Relaxed point defects in Cu2ZnSiTe2S2 (C2)

Each is one defect in a periodic cell, named by the atoms that it adds and removes. Nearby atoms may have rearranged, and its site needn't be the most stable one. Unless it was free, the lattice is the bulk crystal's, which may come from another functional.

P in place of one S atom (Cu12PS11Si6Te12Zn6, charge +1), relaxed in r2SCAN:
48
Lattice="-3.7994 8.4027 -5.0499 3.7994 8.4027 5.0499 4.8058 0 -10.0608" pbc="T T T"
P 1.57 9.838 -13.232
Cu 2.489 11.12 -11.662
Cu 2.416 5.649 -11.615
Te 0.529 7.129 -10.724
Zn 4.775 2.645 -10.071
Zn 4.795 8.249 -10.058
Zn 4.8 13.884 -10.024
Te 2.808 4.332 -9.447
Te 2.838 9.904 -9.384
Cu 0.945 8.383 -8.511
S 5.353 6.959 -8.128
S -0.853 9.772 -8.147
S 5.371 12.585 -8.127
Si 3.589 0.259 -7.552
Si 3.594 5.807 -7.571
Si 3.61 11.444 -7.54
S 1.833 12.559 -6.961
S 1.844 6.957 -6.939
Cu 6.232 8.37 -6.554
Cu 0.018 11.184 -6.566
Cu 0.005 5.622 -6.544
Te 4.38 4.226 -5.711
Te 4.384 9.925 -5.665
Te -1.853 7.172 -5.611
Zn 2.372 2.619 -5.05
Zn 2.399 13.866 -5.051
Zn 2.427 8.275 -5.04
Te 0.433 4.308 -4.384
Te 6.622 7.101 -4.363
Te 0.475 9.93 -4.377
Cu 4.758 5.572 -3.514
Cu 4.74 11.233 -3.468
Cu -1.469 8.506 -3.394
S 2.971 6.952 -3.14
S 2.957 12.616 -3.085
Si 1.176 0.244 -2.511
Si 1.21 5.829 -2.525
Si 1.211 11.445 -2.498
S -0.55 6.97 -1.938
S 5.575 9.766 -1.918
S -0.553 12.592 -1.898
Cu 3.824 8.347 -1.541
Te 1.944 4.315 -0.659
Te 1.957 9.89 -0.65
Te 4.227 7.087 0.686
Cu 2.343 11.2 1.521
Cu 2.341 5.576 1.558
S 3.207 9.77 3.093

P in place of one S atom (Cu24PS23Si12Te24Zn12, charge -1), relaxed in r2SCAN:
96
Lattice="-1.3964 8.4027 -10.0804 12.4045 -5.6018 0.0391 -7.5987 -5.6018 -10.0999" pbc="T T T"
Cu -0.41 -0.012 -18.592
Cu -6.654 2.755 -18.639
P 4.087 -1.419 -18.189
S -2.223 1.355 -18.23
Si 2.284 -2.521 -17.637
Si -3.985 0.213 -17.641
S -5.748 1.349 -17.073
S 0.429 -1.469 -17.036
Cu -1.363 -2.836 -16.651
Cu -7.567 -0.007 -16.674
Te -3.221 -1.312 -15.769
Te 2.956 -4.115 -15.748
Zn -5.21 2.663 -15.153
Zn 1.002 -0.168 -15.149
Te -0.963 -4.11 -14.453
Te -7.157 -1.299 -14.486
Te 5.233 -1.27 -14.458
Te -0.959 1.492 -14.464
Cu 3.373 -2.805 -13.582
Cu -2.837 -0.007 -13.585
Cu -2.836 5.591 -13.585
Cu 3.368 2.793 -13.548
S 1.574 -7.043 -13.182
S -4.634 -4.246 -13.202
S 1.566 -1.432 -13.191
S -4.631 1.379 -13.218
S 7.772 1.362 -13.152
S 1.565 4.163 -13.184
Si 6.026 -5.378 -12.578
Si -0.191 -2.576 -12.596
Si 6.012 0.21 -12.567
Si -0.195 3.021 -12.598
S 4.256 -4.234 -12.006
S -1.964 -1.442 -12.017
S 4.246 1.356 -11.983
S -1.957 4.162 -12.014
Cu 2.462 -5.619 -11.615
Cu -3.772 -2.816 -11.618
Cu 2.441 -0.018 -11.609
Cu -3.758 2.788 -11.632
Te -5.649 -1.306 -10.753
Te 0.591 -4.104 -10.731
Te 6.778 -1.308 -10.69
Te 0.574 1.496 -10.726
Zn -1.383 -5.743 -10.08
Zn 4.809 -2.961 -10.07
Zn -1.401 -0.153 -10.095
Zn 4.807 2.652 -10.064
Zn -1.401 5.473 -10.086
Zn 4.828 -8.646 -9.974
Te 2.847 -6.899 -9.421
Te -3.356 -4.118 -9.442
Te 2.842 -1.307 -9.415
Te -3.368 1.493 -9.44
Te 9.043 1.501 -9.37
Te 2.839 4.296 -9.414
Cu 7.162 -5.623 -8.521
Cu 0.963 -2.817 -8.535
Cu 7.174 -0.012 -8.502
Cu 0.963 2.786 -8.534
S -0.834 -1.438 -8.163
S -0.833 4.165 -8.156
S 5.364 -4.242 -8.133
S 5.365 1.355 -8.132
Si -2.601 -2.58 -7.575
Si 3.599 -5.387 -7.544
Si 9.813 -2.583 -7.534
Si 3.607 0.215 -7.544
S 1.835 -4.238 -6.96
S 1.841 1.356 -6.962
S 8.061 -7.021 -6.934
S 8.041 -1.458 -6.938
Cu 6.231 -8.38 -6.584
Cu 0.036 -5.62 -6.571
Cu 6.24 -2.832 -6.553
Cu 0.036 -0.022 -6.582
Te 4.361 -6.886 -5.653
Te -1.831 -4.101 -5.7
Te 4.378 -1.307 -5.67
Te -1.821 1.503 -5.699
Zn 8.619 -5.749 -5.008
Zn 2.405 -2.953 -5.038
Zn 8.611 -0.153 -5.015
Zn 2.405 2.646 -5.029
Te 6.642 -4.109 -4.355
Te 0.436 -1.309 -4.392
Cu 10.974 -2.806 -3.468
Cu 4.765 -0.018 -3.473
Si 7.421 -2.59 -2.484
Si 1.195 0.218 -2.518
S 11.844 -4.24 -1.911
S 5.656 -1.446 -1.907
Cu 10.065 -5.632 -1.49
Cu 3.858 -2.826 -1.538
Te 1.99 -1.32 -0.673
Te 8.186 -4.112 -0.61

P in place of one S atom (Cu24PS23Si12Te24Zn12, atomic moments summing to 0.7 μB), relaxed in r2SCAN:
96
Lattice="-1.3964 8.4027 -10.0804 12.4045 -5.6018 0.0391 -7.5987 -5.6018 -10.0999" pbc="T T T"
Cu -0.426 -0.012 -18.604
Cu -6.652 2.855 -18.571
P 4.003 -1.402 -18.232
S -2.23 1.361 -18.23
Si 2.221 -2.553 -17.621
Si -3.989 0.217 -17.641
S -5.755 1.354 -17.063
S 0.406 -1.46 -17.036
Cu -1.378 -2.831 -16.653
Cu -7.575 -0.002 -16.67
Te -3.233 -1.306 -15.77
Te 2.946 -4.12 -15.748
Zn 0.999 -0.176 -15.14
Zn -5.204 2.661 -15.144
Te -0.971 -4.114 -14.456
Te -7.151 -1.303 -14.492
Te -0.945 1.494 -14.466
Te 5.24 -1.297 -14.438
Cu 3.36 -2.817 -13.577
Cu -2.834 -0.005 -13.589
Cu 3.363 2.765 -13.581
Cu -2.834 5.59 -13.582
S 1.552 -7.049 -13.189
S -4.64 -4.237 -13.198
S 1.563 -1.435 -13.189
S -4.627 1.38 -13.218
S 7.772 1.364 -13.158
S 1.574 4.165 -13.177
Si 6.02 -5.373 -12.582
Si -0.201 -2.575 -12.6
Si 6.013 0.215 -12.57
Si -0.191 3.021 -12.594
S 4.249 -4.236 -12.005
S -1.967 -1.434 -12.015
S 4.243 1.357 -11.992
S -1.952 4.167 -12.008
Cu 2.442 -5.612 -11.637
Cu -3.777 -2.803 -11.623
Cu 2.438 -0.018 -11.609
Cu -3.758 2.791 -11.63
Te -5.658 -1.299 -10.755
Te 0.577 -4.103 -10.737
Te 6.776 -1.305 -10.7
Te 0.57 1.496 -10.724
Zn -1.383 -5.752 -10.085
Zn 4.807 -2.96 -10.074
Zn -1.395 -0.153 -10.087
Zn 4.8 2.657 -10.069
Zn -1.424 5.471 -10.073
Zn 4.795 -8.592 -10.03
Te 2.818 -6.891 -9.44
Te -3.333 -4.103 -9.446
Te 2.841 -1.312 -9.417
Te -3.36 1.49 -9.438
Te 9.025 1.492 -9.378
Te 2.833 4.297 -9.408
Cu 7.165 -5.622 -8.525
Cu 0.965 -2.827 -8.535
Cu 7.157 -0.015 -8.511
Cu 0.959 2.787 -8.532
S -0.835 4.17 -8.155
S 5.366 -4.243 -8.14
S -0.82 -1.435 -8.143
S 5.355 1.36 -8.135
Si 3.603 -5.394 -7.574
Si -2.579 -2.585 -7.569
Si 9.809 -2.579 -7.534
Si 3.599 0.214 -7.546
S 1.849 -4.248 -6.958
S 1.836 1.357 -6.962
S 8.068 -7.029 -6.947
S 8.036 -1.45 -6.945
Cu 6.278 -8.448 -6.604
Cu 0.043 -5.621 -6.575
Cu 6.236 -2.824 -6.563
Cu 0.041 -0.018 -6.56
Te 4.382 -6.942 -5.709
Te -1.825 -4.105 -5.69
Te 4.371 -1.306 -5.674
Te -1.83 1.501 -5.698
Zn 8.613 -5.745 -5.009
Zn 2.41 -2.952 -5.035
Zn 8.603 -0.153 -5.02
Zn 2.398 2.651 -5.035
Te 6.635 -4.115 -4.372
Te 0.447 -1.308 -4.366
Cu 10.962 -2.797 -3.483
Cu 4.754 -0.017 -3.477
Si 7.396 -2.592 -2.492
Si 1.185 0.244 -2.504
S 11.819 -4.226 -1.919
S 5.633 -1.446 -1.907
Cu 10.049 -5.627 -1.491
Cu 3.814 -2.8 -1.506
Te 8.169 -4.109 -0.62
Te 1.951 -1.266 -0.608

One interstitial H atom (Cu12HS12Si6Te12Zn6, charge +1), loosely relaxed in r2SCAN:
49
Lattice="-3.7994 8.4027 -5.0499 3.7994 8.4027 5.0499 4.8058 0 -10.0608" pbc="T T T"
S 1.461 9.633 -13.326
H 1.566 10.552 -12.316
Cu 2.44 5.568 -11.631
Cu 2.708 11.64 -11.105
Te 0.545 7.07 -10.747
Te 2.81 4.294 -9.434
Te 2.845 9.858 -9.381
Cu 0.911 8.363 -8.563
S 5.351 6.959 -8.153
S -0.855 9.758 -8.156
S 5.352 12.551 -8.141
Si 3.585 5.835 -7.59
Si 3.597 11.418 -7.527
S 1.828 6.965 -6.986
S 1.83 12.555 -6.969
Cu 0.042 5.581 -6.581
Cu 6.204 8.377 -6.575
Cu 0.041 11.169 -6.592
Te 4.279 4.263 -5.705
Te -1.82 7.121 -5.706
Te 4.342 9.882 -5.676
Zn 2.326 2.587 -5.017
Zn 2.362 8.247 -5.043
Zn 2.38 13.828 -5.029
Te 0.407 4.287 -4.397
Te 6.593 7.05 -4.407
Te 0.422 9.918 -4.377
Cu 4.713 5.535 -3.502
Cu -1.418 8.391 -3.512
Cu 4.739 11.174 -3.512
S 2.943 6.951 -3.134
S 2.978 12.57 -3.109
Si 1.183 0.212 -2.532
Si 1.185 5.816 -2.544
Si 7.243 8.514 -2.487
Si 1.228 11.434 -2.526
S -0.453 12.713 -1.987
S -0.575 6.952 -1.942
S 5.577 9.752 -1.931
Cu 3.784 8.369 -1.555
Te 1.956 4.292 -0.681
Te 1.941 9.906 -0.663
Zn -0.058 2.728 -0.155
Zn 0.014 8.233 -0.034
Zn 0.043 13.885 0.029
Te 4.243 7.109 0.633
Cu 2.339 5.623 1.467
Cu 2.337 11.173 1.532
S 3.202 9.737 3.088

One interstitial H atom (Cu12HS12Si6Te12Zn6, charge -1), loosely relaxed in r2SCAN:
49
Lattice="-3.7994 8.4027 -5.0499 3.7994 8.4027 5.0499 4.8058 0 -10.0608" pbc="T T T"
S 1.779 9.79 -13.161
Cu 2.345 5.645 -11.586
Cu 2.497 11.208 -11.552
Te 0.479 7.241 -10.908
Zn 4.77 8.256 -10.066
Zn 4.769 2.604 -9.967
Te 2.803 4.337 -9.419
Te 2.817 9.893 -9.377
Cu 0.912 8.311 -8.627
S 5.34 6.956 -8.154
S -0.849 9.744 -8.146
S 5.379 12.54 -8.11
Si 3.523 0.558 -7.984
Si 3.577 5.826 -7.557
Si 3.61 11.407 -7.524
S 1.83 6.981 -6.972
S 1.846 12.54 -6.931
Cu 0.052 5.585 -6.56
Cu 0.034 11.165 -6.571
Cu 6.237 8.307 -6.532
Te 4.328 4.264 -5.701
Te -1.833 7.091 -5.696
Te 4.382 9.894 -5.649
Zn 2.471 13.955 -5.085
Zn 2.369 2.602 -5.037
Zn 2.431 8.239 -5.04
Te 0.435 4.285 -4.374
Te 6.634 6.962 -4.4
Te 0.485 9.888 -4.389
H 6.961 9.78 -4.108
Cu 4.737 5.503 -3.483
Cu -1.34 8.333 -3.5
Cu 4.701 11.235 -3.428
S 2.968 6.935 -3.106
S 2.934 12.624 -3.12
Si 1.183 0.216 -2.504
Si 1.207 5.803 -2.505
Si 1.216 11.439 -2.535
S -0.555 6.929 -1.909
S 5.533 9.79 -1.876
S -0.54 12.57 -1.935
Cu 3.802 8.347 -1.504
Te 1.939 9.9 -0.659
Te 1.945 4.272 -0.649
Zn 0.028 13.809 0.012
Te 4.218 7.087 0.689
Cu 2.335 5.57 1.539
Cu 2.362 11.148 1.556
S 3.224 9.741 3.147

One interstitial H atom (Cu12HS12Si6Te12Zn6, atomic moments summing to 0.6 μB), loosely relaxed in r2SCAN:
49
Lattice="-3.7994 8.4027 -5.0499 3.7994 8.4027 5.0499 4.8058 0 -10.0608" pbc="T T T"
S 1.75 9.66 -13.534
H 1.821 10.618 -12.537
Cu 2.406 5.562 -11.589
Cu 2.703 11.634 -11.073
Te 0.496 7.04 -10.721
Zn 4.733 8.212 -10.067
Zn 4.797 13.942 -10.013
Te 2.835 4.245 -9.425
Te 2.782 9.841 -9.355
Cu 0.864 8.306 -8.552
S -0.874 9.76 -8.168
S 5.338 6.951 -8.136
S 5.33 12.566 -8.141
Si 3.591 5.797 -7.578
Si 3.584 11.419 -7.534
Si 3.447 0.346 -7.421
S 1.848 6.944 -6.974
S 1.82 12.56 -6.987
Cu 0.046 5.576 -6.605
Cu 0.031 11.177 -6.613
Cu 6.231 8.337 -6.54
Te 4.258 4.24 -5.687
Te -1.818 7.106 -5.733
Te 4.395 9.906 -5.689
Zn 2.266 2.571 -5.052
Zn 2.453 8.241 -5.07
Zn 2.375 13.813 -5.033
Te 0.383 4.298 -4.4
Te 0.535 9.931 -4.427
Te 6.618 7.143 -4.307
Cu -1.226 8.343 -3.571
Cu 4.747 5.566 -3.535
Cu 4.727 11.18 -3.481
S 2.931 6.937 -3.147
S 2.954 12.562 -3.105
Si 1.171 0.214 -2.542
Si 1.175 5.81 -2.55
Si 1.214 11.422 -2.512
S -0.471 12.702 -1.969
S -0.589 6.928 -1.933
S 5.321 9.747 -1.847
Cu 3.616 8.311 -1.504
Te 1.977 4.319 -0.692
Te 1.838 9.894 -0.616
Zn 0.022 2.693 -0.145
Te 4.219 7.084 0.65
Cu 2.323 5.613 1.494
Cu 2.317 11.189 1.533
S 3.199 9.742 3.076
